Relaxed point defects in HgMg4S5 (I-4)

Each is one defect in a periodic cell, named by the atoms that it adds and removes. Nearby atoms may have rearranged, and its site needn't be the most stable one. Unless it was free, the lattice is the bulk crystal's, which may come from another functional.

P in place of one S atom (Hg5Mg20PS24, charge +1), loosely relaxed in r2SCAN:
50
Lattice="0 9.0274 -5.713 9.0274 0 -5.713 -4.5137 -4.5137 -8.5695" pbc="T T T"
Mg 3.526 1.801 -17.134
S 0.068 4.551 -15.94
S 1.767 0.998 -15.6
S 5.285 2.5 -15.561
Mg 0.816 2.884 -14.364
Mg 2.735 -0.846 -14.334
Hg 4.392 4.45 -14.092
S -1.42 2.802 -13.085
P -2.29 4.848 -13
S 0.978 -1.834 -12.938
S 4.534 -0.176 -12.802
S 6.353 5.431 -12.804
S 2.509 3.46 -12.711
Mg 1.903 -3.673 -11.568
Mg 5.403 -1.962 -11.374
Mg 3.646 1.699 -11.435
Mg 7.231 3.624 -11.402
Mg 1.75 5.38 -11.396
Mg 5.446 7.25 -11.437
Hg 0.27 -0.394 -11.048
Mg -1.891 3.584 -10.824
S 5.435 2.637 -10.071
S 3.581 6.366 -10.13
S 3.574 -2.742 -10.028
S 7.255 8.066 -10.047
S -1.877 -0.971 -9.917
S 1.942 0.951 -9.818
S 0.06 4.503 -9.845
Mg -0.738 -2.788 -8.698
Mg 2.719 8.122 -8.668
Hg -4.338 -4.295 -8.617
Mg 6.314 0.875 -8.615
Hg 4.475 4.524 -8.598
Mg -0.948 6.326 -8.573
Mg 2.842 -0.944 -8.503
Mg -2.714 0.808 -8.44
Mg 0.968 2.757 -8.415
S 0.873 7.255 -7.363
S 8.065 1.922 -7.268
S 0.998 -1.902 -7.233
S -0.933 1.868 -7.177
S 4.567 0.047 -7.117
S 2.66 3.729 -6.941
Mg 1.594 5.63 -5.76
Hg 0.041 -0.034 -5.741
Mg 3.617 1.84 -5.726
S -1.891 -0.99 -4.306
S 1.874 0.969 -4.271
S -0.02 4.563 -4.273
Mg 0.894 2.74 -2.924

P in place of one S atom (Hg5Mg20PS24, charge +3), loosely relaxed in r2SCAN:
50
Lattice="0 9.0274 -5.713 9.0274 0 -5.713 -4.5137 -4.5137 -8.5695" pbc="T T T"
Mg 3.637 1.818 -17.222
S 0.08 4.47 -15.88
S 1.856 1.086 -15.72
S 5.423 2.591 -15.735
Mg 0.961 2.823 -14.324
Mg 2.522 -0.61 -14.191
Hg 4.54 4.518 -14.175
S -0.902 1.869 -12.976
S 0.902 -1.87 -12.849
S 2.625 3.616 -12.755
S 6.448 5.388 -12.779
S 4.242 0.282 -12.699
Mg 1.959 -3.709 -11.555
Hg 0.521 0.255 -11.629
Mg 5.105 -1.51 -11.371
Mg 7.285 3.588 -11.378
Mg 1.832 5.449 -11.415
Mg 5.584 7.195 -11.402
Mg 3.634 2.058 -11.185
Mg -1.574 3.132 -11.076
S 3.696 6.321 -10.138
S 7.446 8.129 -10.124
S 3.535 -2.686 -10.005
S 0.049 4.471 -10.031
S 5.61 2.626 -9.891
S 1.914 0.966 -9.768
S -2.429 -1.404 -9.304
Mg -0.356 -2.634 -8.912
Mg -0.981 6.201 -8.669
Mg 2.806 8.007 -8.675
Mg 6.28 0.76 -8.502
Mg 0.902 2.775 -8.471
Hg 4.508 4.534 -8.532
Mg 2.808 -0.939 -8.445
P -3.928 -2.649 -8.347
Mg -2.941 0.984 -8.34
S 1.099 6.74 -7.438
S -0.982 1.858 -7.229
S 0.944 -1.822 -7.141
S 2.739 3.435 -7.055
S 4.574 -0.062 -7.033
S 8.064 2.12 -6.979
Hg 0.667 8.559 -6.009
Hg -0.07 0.08 -5.687
Mg 1.883 5.207 -5.697
Mg 3.599 1.686 -5.645
S -1.943 -1.015 -4.291
S 0.067 4.499 -4.272
S 1.817 0.879 -4.14
Mg 0.827 2.695 -2.922

P in place of one S atom (Hg5Mg20PS24, charge +2, atomic moments summing to 0.5 μB), relaxed in r2SCAN:
50
Lattice="0 9.0274 -5.713 9.0274 0 -5.713 -4.5137 -4.5137 -8.5695" pbc="T T T"
Mg 3.621 1.76 -17.183
S 0.091 4.436 -15.865
S 1.879 0.938 -15.686
S 5.423 2.597 -15.737
Mg 0.952 2.727 -14.363
Mg 2.664 -0.918 -14.342
Hg 4.535 4.56 -14.212
S -0.922 1.876 -12.976
S 0.914 -1.944 -12.946
S 4.224 0.155 -12.771
S 2.582 3.647 -12.82
S 6.416 5.447 -12.78
Hg 0.488 0.149 -11.757
Mg 1.918 -3.686 -11.522
Mg 7.246 3.63 -11.378
Mg 1.821 5.466 -11.411
Mg 5.476 7.259 -11.444
Mg 5.276 -1.498 -11.35
Mg 3.519 1.975 -11.341
Mg -1.596 3.206 -11.117
S 3.572 -2.65 -10.069
S 5.44 2.662 -10.066
S 3.631 6.389 -10.099
S 0.01 4.547 -10.015
S 7.319 8.072 -10.037
S 1.813 0.977 -9.855
S -2.376 -1.35 -9.309
Mg -0.427 -2.782 -8.758
Mg 6.2 0.89 -8.582
Hg 4.512 4.54 -8.585
Mg -0.939 6.311 -8.595
Mg 2.728 8.08 -8.624
Mg 2.751 -0.911 -8.547
Mg 0.864 2.796 -8.507
Mg -2.931 0.976 -8.334
P -2.932 -2.723 -7.779
S 0.973 7.061 -7.274
S 7.945 1.828 -7.231
S -0.995 1.893 -7.212
S 0.968 -1.8 -7.148
S 4.488 -0.019 -7.127
S 2.658 3.562 -7.085
Hg 0.189 8.974 -5.865
Hg -0.061 0.095 -5.67
Mg 3.552 1.754 -5.748
Mg 1.776 5.354 -5.721
S -1.898 -0.924 -4.221
S 1.861 0.933 -4.193
S 0.05 4.47 -4.248
Mg 0.734 2.598 -2.872

P in place of one S atom (Hg5Mg20PS24, charge -1), loosely relaxed in r2SCAN:
50
Lattice="0 9.0274 -5.713 9.0274 0 -5.713 -4.5137 -4.5137 -8.5695" pbc="T T T"
Mg 3.598 1.791 -17.168
S 5.444 2.57 -15.751
S 0.022 4.506 -15.756
S 1.869 0.946 -15.637
Mg 2.747 -0.907 -14.289
Mg 0.875 2.741 -14.298
Hg 4.511 4.485 -14.327
Hg -4.239 4.634 -14.084
S 0.968 -1.89 -12.928
S -0.944 1.841 -12.936
S 4.477 0.034 -12.826
S 2.612 3.583 -12.792
S 6.362 5.43 -12.797
P -2.512 5.516 -12.685
Mg 1.82 -3.661 -11.459
Hg 0.001 -0.011 -11.461
Mg 5.393 -1.77 -11.407
Mg 3.587 1.814 -11.425
Mg -1.787 3.579 -11.395
Mg 7.226 3.606 -11.415
Mg 1.747 5.406 -11.411
Mg 5.412 7.232 -11.435
S 5.432 2.652 -10.053
S 3.552 6.385 -10.074
S 3.536 -2.64 -10.04
S -1.856 -0.934 -9.958
S 7.156 8.056 -9.976
S 7.128 -0.909 -9.874
S 1.867 0.94 -9.923
S 0.017 4.474 -9.949
Mg -0.867 -2.729 -8.595
Mg 2.735 -0.887 -8.552
Hg 4.499 4.543 -8.555
Mg -0.914 6.29 -8.579
Mg -2.73 0.846 -8.529
Mg 6.305 0.939 -8.523
Mg 0.903 2.703 -8.537
Mg 2.7 8.114 -8.544
S 0.976 -1.85 -7.194
S -0.949 1.851 -7.181
S 8.086 1.875 -7.199
S 0.907 7.144 -7.226
S 4.51 0.008 -7.129
S 2.646 3.557 -7.05
Hg -0.025 -0.044 -5.668
Mg 3.62 1.778 -5.692
Mg 1.757 5.43 -5.732
S -0.008 4.503 -4.293
S 1.871 0.942 -4.205
Mg 0.881 2.724 -2.844

P in place of one S atom (Hg10Mg40PS49, atomic moments summing to 0.5 μB), relaxed in r2SCAN:
100
Lattice="-9.0274 -9.0274 -5.713 -13.5411 4.5137 -2.8565 9.0274 0 -11.426" pbc="T T T"
P -11.54 -3.596 -18.562
Mg -5.412 -7.246 -17.153
Mg -7.224 -3.61 -17.132
Mg -10.77 -5.451 -16.952
S -3.571 -6.402 -15.781
S -5.446 -2.635 -15.772
S 0.011 -4.574 -15.699
S -7.154 0.933 -15.653
S -8.965 -4.505 -15.647
S -10.897 -0.957 -15.646
Mg -2.736 -8.173 -14.304
Mg -8.103 -6.324 -14.252
Hg -13.534 -4.534 -14.252
Hg -4.51 -4.525 -14.292
Mg -9.91 -2.717 -14.265
Mg -0.897 -2.744 -14.306
Mg -6.292 -0.894 -14.274
Mg -2.742 0.94 -14.288
Mg 0.837 -6.334 -14.184
S -1 -7.189 -12.878
S -8.072 -1.867 -12.91
S 0.928 -1.876 -12.925
S -4.506 0.01 -12.862
S -0.967 1.936 -12.901
S -15.417 -5.484 -12.798
S -6.369 -5.461 -12.77
S -11.657 -3.575 -12.785
S -2.633 -3.573 -12.796
S -6.373 3.579 -12.838
Mg -5.424 1.808 -11.466
Mg -5.398 -7.255 -11.431
Mg -10.813 -5.42 -11.413
Mg -1.798 -5.404 -11.41
Mg -16.224 -3.624 -11.449
Mg -7.234 -3.616 -11.417
Mg 1.789 -3.615 -11.428
Mg -12.633 -1.784 -11.438
Mg -3.611 -1.778 -11.449
Mg 5.426 -1.784 -11.441
Hg -9.025 0.013 -11.426
Hg -0.014 0.014 -11.446
S -12.613 -6.387 -10.074
S -3.566 -6.393 -10.059
S -18.002 -4.55 -10.067
S -14.466 -2.637 -10.068
S -5.451 -2.623 -10.074
S 3.571 -2.64 -10.079
S -9.025 -4.513 -10.004
S 0.007 -4.517 -10.008
S -3.593 2.602 -10.027
S -7.149 -8.091 -9.94
S -10.897 -0.946 -9.935
S -1.874 -0.944 -9.938
S -7.142 0.941 -9.939
S 1.87 0.938 -9.941
Mg -18.813 -2.716 -8.694
Mg -8.139 -6.31 -8.587
Hg -13.534 -4.514 -8.563
Hg -4.506 -4.493 -8.59
Mg -9.925 -2.733 -8.578
Mg -0.891 -2.729 -8.588
Mg -15.285 -0.884 -8.567
Mg -6.311 -0.902 -8.56
Mg 2.725 -0.907 -8.575
Mg -11.744 0.897 -8.567
Mg -8.133 2.718 -8.591
Mg -2.736 0.865 -8.532
S -10.012 -7.149 -7.259
S -17.058 -1.863 -7.218
S -8.087 -1.893 -7.197
S 0.945 -1.884 -7.215
S 4.505 -0.012 -7.15
S -9.966 1.871 -7.214
S -0.945 1.864 -7.202
S -15.416 -5.456 -7.074
S -6.378 -5.455 -7.103
S -11.662 -3.567 -7.066
S -2.627 -3.575 -7.085
S -13.519 0.011 -7.135
S -4.529 -0.023 -7.125
Hg -8.885 -8.84 -5.654
Mg -10.818 -5.434 -5.721
Mg -7.241 -3.645 -5.704
Mg -12.634 -1.778 -5.712
Mg -3.626 -1.812 -5.72
Hg -18.043 -0.009 -5.727
Hg -9.033 -0.003 -5.718
Hg 0.001 -0.018 -5.703
Mg -14.435 1.795 -5.715
Mg -5.425 1.771 -5.712
Mg -10.828 3.602 -5.709
S -5.47 -2.653 -4.349
S -12.625 2.673 -4.35
S -1.888 -0.957 -4.232
S -10.9 -0.933 -4.202
S -7.165 0.936 -4.206
Mg -6.308 -0.906 -2.85
Mg -2.753 0.882 -2.872
Mg -8.129 2.738 -2.862
S -4.527 -0.008 -1.436
